Relaxed point defects in LuGeSe3 (P21/c)

Each is one defect in a periodic cell, named by the atoms that it adds and removes. Nearby atoms may have rearranged, and its site needn't be the most stable one. Unless it was free, the lattice is the bulk crystal's, which may come from another functional.

One Se vacancy (Ge16Lu16Se47), relaxed in HSE06+D3(BJ):
79
Lattice="-13.1813 0 -0.0721 -6.1489 7.2226 9.6953 6.1489 7.2226 -9.6953" pbc="T T T"
Se 1.892 6.917 -7.571
Se -4.704 6.991 -7.485
Lu -7.272 8.031 -7.164
Lu -0.672 8.089 -7.077
Se -7.953 5.62 -5.767
Se -1.325 5.673 -5.637
Se -9.234 9.658 -5.645
Ge 2.409 7.855 -5.539
Ge -4.141 8.029 -5.485
Se -2.578 9.764 -5.535
Ge -9.609 6.302 -4.28
Se 0.545 8.494 -4.272
Ge -2.98 6.45 -4.21
Se -5.968 8.581 -4.152
Se -4.756 4.902 -4.14
Se 1.765 4.832 -3.971
Lu -10.282 9.659 -2.969
Lu -10.294 2.755 -2.604
Lu -3.883 2.777 -2.597
Se -7.726 3.887 -2.583
Se -1.253 3.874 -2.548
Lu -3.757 9.964 -2.478
Se -7.922 11.067 -2.484
Se -1.208 11.092 -2.516
Lu -6.263 6.358 -2.269
Se -8.862 7.346 -2.327
Lu 0.209 6.361 -2.186
Se -2.357 7.484 -2.215
Se -11.787 8.496 -0.956
Se -11.945 1.191 -0.924
Se -5.427 1.262 -0.744
Se -5.375 8.468 -0.719
Ge -0.525 2.745 -0.648
Ge -7.155 2.818 -0.591
Se -10.694 4.923 -0.647
Se -4.171 4.942 -0.637
Ge -7.171 9.971 -0.569
Ge -0.195 10.234 -0.555
Se -4.177 12.162 -0.594
Ge -11.922 11.829 0.46
Ge -12.559 4.297 0.604
Se -0.765 13.261 0.61
Ge -6.013 4.388 0.715
Se -7.545 6.15 0.75
Se -0.884 6.106 0.696
Se -1.972 9.342 0.727
Ge -6.037 11.567 0.703
Se -7.638 13.281 0.704
Se -2.189 2.036 0.806
Se -8.828 2.078 0.828
Se -8.789 9.305 0.953
Lu -2.867 4.489 2.135
Lu -2.762 11.666 2.095
Lu -9.493 4.504 2.204
Se -10.93 6.966 2.168
Se -4.238 6.992 2.222
Lu -9.558 11.674 2.405
Se -12.078 10.547 2.53
Se -12.053 3.333 2.645
Se -5.403 3.401 2.727
Lu -13.461 8.103 2.672
Lu -6.807 8.144 2.735
Se -5.353 10.598 2.68
Se -14.207 5.63 4.022
Se -7.531 5.703 4.12
Ge -10.39 7.95 4.188
Se -15.402 9.692 4.164
Ge -3.747 7.904 4.291
Se -8.805 9.671 4.283
Ge -9.293 6.36 5.491
Se -12.225 8.528 5.505
Se -5.638 8.595 5.471
Ge -15.807 6.348 5.57
Se -11.011 4.789 5.681
Se -4.36 4.862 6.177
Lu -6.284 6.472 7.369
Lu -12.546 6.319 7.5
Se -15.093 7.461 7.49
Se -8.765 7.505 7.479
